Relaxed surfaces of V6O7 (R-3)

Miller indices refer to the conventional cell with roughly a = 7.8 Å, c = 7.3 Å. A slab's termination, or an adsorbate's site, needn't be the most stable one. Unless it was free, the lattice is the bulk crystal's, which may come from another functional.

A (3-2-12) slab (35 O and 30 V atoms), relaxed in r2SCAN:
65
Lattice="6.6377 0 0 1.0699 9.3315 0 0 0 23.3085" pbc="T T F"
O 1.895 7.268 7.141
O 0.793 4.692 7.339
V 4.082 1.391 7.382
O 6.105 1.801 7.398
V 3.799 8 7.416
V 2.688 5.371 7.534
O 4.591 6.127 7.495
O 5.894 8.63 7.483
O 2.052 0.696 7.554
V 1.239 2.724 7.573
O 3.184 3.27 7.558
V 6.622 6.577 7.588
V 1.245 9.175 7.618
O 4.123 1.253 9.406
V 6.003 2.028 9.438
V 0.655 4.654 9.405
O 3.992 7.989 9.45
O 2.668 5.159 9.511
V 4.592 5.953 9.508
V 5.923 8.615 9.538
O 0.126 0.102 9.616
O 1.396 2.611 9.572
V 3.439 3.233 9.625
O 6.533 6.592 9.614
V 2.169 0.595 9.672
O 5.343 4.001 9.691
O 6.158 1.986 11.541
O 0.715 4.574 11.469
V 3.894 7.984 11.531
V 2.613 5.357 11.583
O 5.912 8.487 11.591
V 1.179 9.284 11.64
V 1.473 2.622 11.668
O 3.377 3.418 11.717
O 4.645 5.953 11.654
V 6.676 6.548 11.725
O 2.061 0.588 11.767
V 5.395 3.922 11.777
O 1.937 7.331 11.839
V 6.051 1.979 13.636
O 3.946 7.905 13.618
O 1.455 2.472 13.692
O 2.756 5.313 13.694
V 5.851 8.672 13.684
O 1.255 9.295 13.736
V 3.366 3.29 13.771
V 4.697 5.952 13.8
O 6.622 6.746 13.798
V 2.216 0.546 13.87
O 4.096 1.321 13.903
O 5.297 3.916 13.858
V 1.996 7.251 13.903
V 1.406 2.731 15.69
V 2.666 5.328 15.721
V 1.413 9.182 15.735
O 6.167 1.878 15.755
O 3.395 3.275 15.825
O 4.698 5.779 15.812
V 6.601 6.534 15.774
O 6.105 8.636 15.75
O 2.114 0.773 15.91
V 4.137 1.183 15.927
V 5.49 3.905 15.892
O 1.858 7.214 15.969
O 0.756 4.637 16.167

A (02-21) slab (28 O and 24 V atoms), relaxed in r2SCAN:
52
Lattice="6.6682 0 0 -2.0454 6.3147 0 0 0 26.5467" pbc="T T F"
O 2.329 5.473 7.39
O 1.494 0.297 7.746
V 4.124 6.09 7.796
O 5.453 1.563 7.895
V 3.481 0.756 7.994
V 0.721 2.018 8.487
O 2.698 2.624 8.662
V 4.692 3.086 8.885
O -0.048 3.846 9.108
V 1.961 4.559 9.164
O 4.024 4.976 9.429
V -0.73 5.79 9.636
O 3.294 0.07 9.907
O 0.937 1.399 10.4
V 2.902 1.955 10.661
O 4.854 2.669 10.867
V 0.195 3.176 11.094
O 2.16 3.837 11.145
V 4.064 4.453 11.477
O -0.576 5.055 11.69
V 1.453 5.633 11.893
O 3.357 6.251 12.232
V 0.704 0.625 12.325
O 2.727 1.098 12.569
V 4.669 1.813 12.774
O -0.023 2.397 13.049
O 4.286 3.737 13.444
V -0.407 4.321 13.719
O 1.535 5.036 13.923
V 3.558 5.509 14.168
O -1.14 6.198 14.261
V 2.809 0.501 14.6
O 4.838 1.079 14.803
V 0.199 1.681 15.016
O 2.102 2.296 15.347
V 4.067 2.957 15.398
O -0.592 3.465 15.625
V 1.36 4.178 15.832
O 3.326 4.734 16.092
O 0.968 6.063 16.585
V 4.993 0.343 16.857
O 0.238 1.157 17.064
V 2.301 1.575 17.328
O 4.31 2.288 17.384
V -0.43 3.047 17.607
O 1.564 3.509 17.831
V 3.542 4.115 18.005
V 0.782 5.377 18.498
O -1.19 4.57 18.597
V 0.139 0.042 18.697
O 2.769 5.836 18.746
O 1.934 0.66 19.102

A (21-31) slab (35 O and 30 V atoms), relaxed in r2SCAN:
65
Lattice="5.1894 0 0 2.697 10.4177 0 0 0 26.7972" pbc="T T F"
V 6.336 4.644 7.577
V 3.711 8.792 7.641
V 4.427 1.549 8.244
O 5.375 3.142 8.392
O 2.93 10.398 8.467
O 5.41 5.94 8.625
O 5.327 9.049 8.646
O 2.702 1.562 8.658
O 2.678 4.639 8.731
O 2.709 7.541 8.655
V 1.838 3.051 9.746
V 4.439 4.479 9.727
V 4.501 7.432 9.729
V 1.875 0.134 9.773
V 1.899 6.181 9.844
V 7.074 9.092 9.774
O 3.715 9.034 10.881
O 1.083 1.561 11.042
O 6.198 4.597 10.985
O 3.697 5.985 10.951
O 6.147 7.651 10.97
O 3.498 0.118 11.111
O 3.483 3.183 11.072
V 0.144 0.026 12.091
V 5.29 3.036 12.139
V 5.406 6.139 12.172
V 5.36 9.028 12.226
V 2.769 1.719 12.271
V 2.756 4.726 12.261
O 4.574 1.523 13.332
O 1.796 3.213 13.337
O 4.575 4.617 13.288
O 1.873 0.165 13.4
O 1.867 6.131 13.512
O 4.646 7.535 13.462
O 7.058 9.225 13.467
V 3.687 6.022 14.538
V 3.674 9.029 14.529
V 1.083 1.72 14.574
V 6.226 4.61 14.628
V 3.602 0.304 14.709
V 6.342 7.712 14.66
O 0.248 0.212 15.689
O 2.96 7.565 15.728
O 5.486 3.098 15.83
O 2.746 4.763 15.849
O 5.434 6.151 15.815
O 5.36 9.187 15.758
O 2.727 1.715 15.919
V 1.871 0.197 17.026
V 4.558 1.656 17.026
V 4.544 4.567 16.955
V 1.943 3.316 17.072
V 2.004 6.269 17.073
V 4.604 7.697 17.054
O 3.735 3.207 18.145
O 3.764 6.109 18.069
O 3.741 9.187 18.141
O 1.116 1.699 18.154
O 6.223 4.808 18.175
O 3.512 0.35 18.333
O 6.256 7.605 18.408
V 7.205 9.199 18.554
V 2.733 1.957 19.159
V 5.296 6.104 19.223

A (2-1-13) slab (42 O and 36 V atoms), relaxed in r2SCAN:
78
Lattice="5.1894 0 0 -0.9535 12.0654 0 0 0 27.0648" pbc="T T F"
O 4.468 7.598 7.378
V 0.021 9.392 7.692
V 0.793 6.525 7.852
O 0.959 2.007 7.957
O 0.91 11.119 8.035
V 1.78 3.793 8.268
O 1.721 8.332 8.431
V 2.442 0.876 8.536
O 2.503 5.677 8.612
O 3.367 2.661 8.943
V 2.602 10.159 8.853
V 3.434 7.341 9.106
O 3.255 12.064 9.37
V -0.136 1.935 9.525
O 4.372 9.221 9.475
O 0.081 6.465 9.75
V -0.133 11.102 9.834
O 1.003 3.613 10.112
V 0.875 8.271 10.328
O 1.75 0.842 10.432
V 1.806 5.495 10.501
O 1.546 10.202 10.689
V 2.702 2.692 10.93
O 2.601 7.295 11.051
V 2.523 11.935 11.291
O 4.454 1.686 11.476
O 3.421 4.562 11.456
V 4.406 6.385 11.612
O -0.83 11.074 11.817
V 0.007 3.571 11.935
O 0.143 8.139 12.212
V 0.926 0.806 12.388
O 0.939 5.424 12.499
V 0.853 10.046 12.612
O 1.709 2.696 12.776
V 1.857 7.275 13.039
O 1.668 11.846 13.157
V 2.66 4.447 13.364
O 3.637 6.265 13.529
O 2.527 9.163 13.536
V 3.504 10.981 13.701
O 4.496 3.582 13.908
V 4.307 8.153 14.026
O 0.219 0.667 14.289
V 0.122 5.382 14.453
O 0.036 10.004 14.566
V 1.002 2.557 14.677
O 0.831 7.289 14.854
V 0.968 11.857 15.13
O 1.804 4.354 15.248
V 1.758 9.043 15.453
O 2.663 1.677 15.589
O 2.743 10.866 15.609
V 3.641 3.493 15.774
O 3.563 8.133 16.014
V 4.416 0.67 16.135
O 4.618 5.226 16.375
O 0.178 2.521 16.633
V 4.358 9.933 16.564
V 0.099 7.157 16.737
O -0.029 11.815 16.954
V 1.107 4.326 17.231
O 0.893 8.963 17.315
V 2.064 1.428 17.539
O 1.792 6.207 17.59
O 2.909 3.364 17.694
V 2.73 8.087 17.959
O 3.751 0.701 18.122
V 3.562 5.27 18.212
V 4.676 2.486 18.528
O 3.661 9.751 18.453
O 4.443 7.096 18.634
V -0.806 11.634 18.797
O 0.064 4.309 19.03
O 0.969 1.355 19.107
V 0.182 8.904 19.213
V 0.954 6.035 19.373
O 1.696 7.829 19.686

A (12-32) slab (35 O and 30 V atoms), relaxed in r2SCAN:
65
Lattice="6.6377 0 0 -1.3288 9.3035 0 0 0 25.8709" pbc="T T F"
O 3.498 2.492 7.482
O 5.377 4.821 7.716
V 1.548 2.092 7.921
V 3.559 4.305 8.26
O 6.202 1.947 8.45
O 1.531 3.979 8.732
O 3.406 6.319 8.793
V 5.327 6.45 8.806
V 4.322 1.522 8.855
V 6.094 3.8 9.194
O -1.156 8.342 9.366
O 2.282 1.375 9.655
V 1.748 5.806 9.666
V 3.496 8.158 9.797
O 4.219 3.286 9.916
V 0.277 0.96 10.149
O -0.261 5.539 10.21
V 2.249 3.222 10.602
O 1.613 7.652 10.564
O 4.898 0.699 10.798
O 0.214 2.951 10.984
V -0.45 7.421 11.058
V 2.846 0.3 11.338
O 2.178 5.101 11.528
V 4.947 2.598 11.751
O 4.232 7.393 11.789
O -0.415 9.289 11.958
V 0.249 4.706 12.076
O 3.004 2.199 12.276
V 2.352 6.983 12.421
O 4.959 4.373 12.73
V 4.309 9.247 12.69
O 0.321 6.654 12.935
O 2.32 8.935 13.141
V 2.97 4.061 13.181
V 4.927 6.325 13.45
O 5.604 1.806 13.595
V 0.393 8.603 13.795
O 1.057 4.019 13.913
V 3.661 1.407 14.12
O 3.047 5.915 14.082
O 5.101 8.207 14.343
V 5.762 3.704 14.534
V 1.091 5.888 14.812
O 1.757 1.054 14.886
O 3.71 3.306 15.073
V 6.359 0.782 15.269
O 5.666 5.656 15.306
V 1.693 3.045 15.722
O 0.903 7.769 15.661
O 4.389 0.718 15.955
V 3.783 5.151 16.074
O -0.311 2.63 16.216
V 5.531 7.503 16.205
O 1.798 4.966 16.505
V 2.515 0.204 16.677
V 4.286 2.482 17.016
O 0.439 0.025 17.139
V 1.952 6.859 17.065
O 3.873 6.989 17.077
O 2.407 2.058 17.421
V 3.72 9.004 17.611
V 0.422 1.912 17.95
O 1.902 8.487 18.156
O 5.11 1.513 18.389

A (4-3-11) slab (42 O and 36 V atoms), relaxed in r2SCAN:
78
Lattice="6.6682 0 0 -0.8152 10.8357 0 0 0 25.957" pbc="T T F"
V 2.869 0.494 7.362
O 2.074 9.459 7.7
O 4.633 0.939 8.01
O -0.008 3.319 8.229
V 2.106 7.542 8.334
O 2.073 5.575 8.494
V 4.046 9.703 8.511
V 6.541 1.461 8.596
O 3.986 7.683 8.609
O 1.923 1.43 8.84
V 1.857 3.516 8.856
O 5.889 10.215 8.942
V 3.93 5.784 9.271
V 1.146 10.154 9.527
O 3.925 3.698 9.582
O 5.799 5.751 9.837
V 3.829 1.576 9.866
O 1.335 8.132 10.048
V 5.988 3.732 10.069
O 3.205 10.286 10.268
V 1.104 6.035 10.356
O 5.812 1.645 10.483
V 3.36 8.166 10.644
O 1.31 4.001 10.731
V 5.255 10.432 10.885
O 3.154 6.117 11.047
O 5.295 8.364 11.439
V 3.218 4.036 11.495
O 0.489 10.441 11.542
V 5.113 6.293 11.658
O 3.44 1.992 11.865
V 0.664 8.393 11.963
O 5.231 4.167 12.069
V 2.44 10.755 12.21
O 0.383 6.329 12.293
V 5.418 2.038 12.509
O 2.656 8.711 12.536
V 0.588 4.249 12.644
O 4.458 10.807 12.747
O 0.696 2.219 13.21
V 4.566 8.777 13.313
V 0.55 0.152 13.447
O 2.498 4.315 13.421
V 2.713 2.271 13.746
O 4.771 6.697 13.664
O -0.077 8.859 13.888
V 4.49 4.632 13.994
O 2.529 0.197 14.092
V 0.041 6.732 14.298
O 4.665 2.584 14.414
O -0.141 4.662 14.518
V 1.936 8.989 14.462
O 2 6.908 14.91
V -0.101 2.593 15.072
O 3.844 9.025 15.226
V 1.794 4.86 15.313
O 0.157 0.544 15.474
V 4.05 6.991 15.601
O 1.948 2.739 15.689
O 3.818 4.894 15.908
V 5.834 9.293 15.887
V 2.14 0.614 16.091
O 6.023 7.275 16.12
V 4.008 2.871 16.43
O 1.228 9.328 16.375
V 1.224 7.242 16.686
O 5.933 2.81 17.015
O 4.046 0.76 17.116
V 3.296 9.509 17.101
O 1.167 5.342 17.348
V 6.096 0.729 17.36
V 1.108 3.323 17.445
O 3.081 7.45 17.463
V 3.048 5.484 17.623
O 5.161 9.706 17.728
O 1.336 1.251 17.947
O 3.08 3.566 18.256
V 3.1 1.696 18.595
